Relaxed point defects in ScAl3N4 (Cm)

Each is one defect in a periodic cell, named by the atoms that it adds and removes. Nearby atoms may have rearranged, and its site needn't be the most stable one. Unless it was free, the lattice is the bulk crystal's, which may come from another functional.

One Al vacancy (Al35N48Sc12, net moment 3 μB), relaxed in r2SCAN:
95
Lattice="2.7031 9.6155 -4.9003 0 19.231 0 11.5639 0 -0.0116" pbc="T T T"
Sc 8.525 11.198 -4.862
Sc 2.706 16.031 -4.897
Sc 8.447 17.625 -4.898
Sc 8.447 20.837 -4.898
Sc 2.706 22.431 -4.897
Sc 8.525 27.264 -4.862
N 2.789 8.009 -3.694
N 8.475 9.616 -3.679
N 2.789 11.222 -3.694
N 8.532 12.832 -3.677
N 2.759 14.425 -3.69
N 8.536 16.021 -3.69
N 2.767 17.655 -3.709
N 8.549 19.231 -3.694
N 2.767 20.807 -3.709
N 8.536 22.441 -3.69
N 2.759 24.037 -3.69
N 8.532 25.63 -3.677
N 11.33 7.73 -3.583
N 11.33 11.502 -3.583
N 5.385 12.83 -3.468
N 11.173 14.442 -3.467
N 5.382 16.028 -3.462
N 5.396 19.231 -3.47
N 5.382 22.434 -3.462
N 11.173 24.02 -3.467
N 5.385 25.632 -3.468
N 5.386 9.616 -3.447
N 11.167 17.614 -3.445
N 11.167 20.848 -3.445
Al 10.2 6.355 -2.858
Al 4.466 8.011 -2.867
Al 4.466 11.22 -2.867
Al 10.2 12.876 -2.858
Al 4.446 14.426 -2.871
Al 10.228 16.024 -2.882
Al 4.451 17.64 -2.868
Al 10.241 19.231 -2.89
Al 4.451 20.822 -2.868
Al 10.228 22.438 -2.882
Al 4.446 24.036 -2.871
Al 7.086 6.397 -2.514
Al 12.936 7.996 -2.513
Al 7.109 9.616 -2.475
Al 12.936 11.235 -2.513
Al 7.086 12.834 -2.514
Al 12.893 14.43 -2.516
Al 7.094 16.03 -2.512
Al 12.904 17.637 -2.522
Al 7.102 19.231 -2.52
Al 12.904 20.825 -2.522
Al 7.094 22.433 -2.512
Al 12.893 24.032 -2.516
N 1.444 3.197 -1.497
N 7.206 4.796 -1.492
N 1.432 6.398 -1.481
N 7.16 7.981 -1.483
N 1.415 9.616 -1.523
N 7.16 11.25 -1.483
N 1.432 12.833 -1.481
N 7.206 14.435 -1.492
N 1.444 16.034 -1.497
N 7.215 17.635 -1.51
N 1.452 19.231 -1.487
N 7.215 20.827 -1.51
N 9.765 3.221 -1.037
N 3.965 4.808 -1.015
N 9.738 6.402 -1.008
N 3.939 8.012 -1.017
N 3.939 11.219 -1.017
N 9.738 12.829 -1.008
N 3.965 14.423 -1.015
N 9.765 16.01 -1.037
N 3.991 17.628 -1.007
N 9.767 19.231 -1.03
N 3.991 20.835 -1.007
N 9.554 9.616 -0.755
Al 8.855 1.61 -0.581
Al 8.855 17.621 -0.581
Al 3.067 3.196 -0.498
Al 8.829 4.796 -0.498
Al 3.049 6.401 -0.488
Al 8.76 7.949 -0.48
Al 3.034 9.616 -0.499
Al 8.76 11.282 -0.48
Al 3.049 12.83 -0.488
Al 8.829 14.435 -0.498
Al 3.067 16.035 -0.498
Al 3.088 19.231 -0.477
Sc 11.518 9.616 -0.08
Sc 0.026 0 -0.001
Sc 0.017 3.207 -0.006
Sc 5.775 4.804 -0.009
Sc 5.775 14.427 -0.009
Sc 0.017 16.024 -0.006
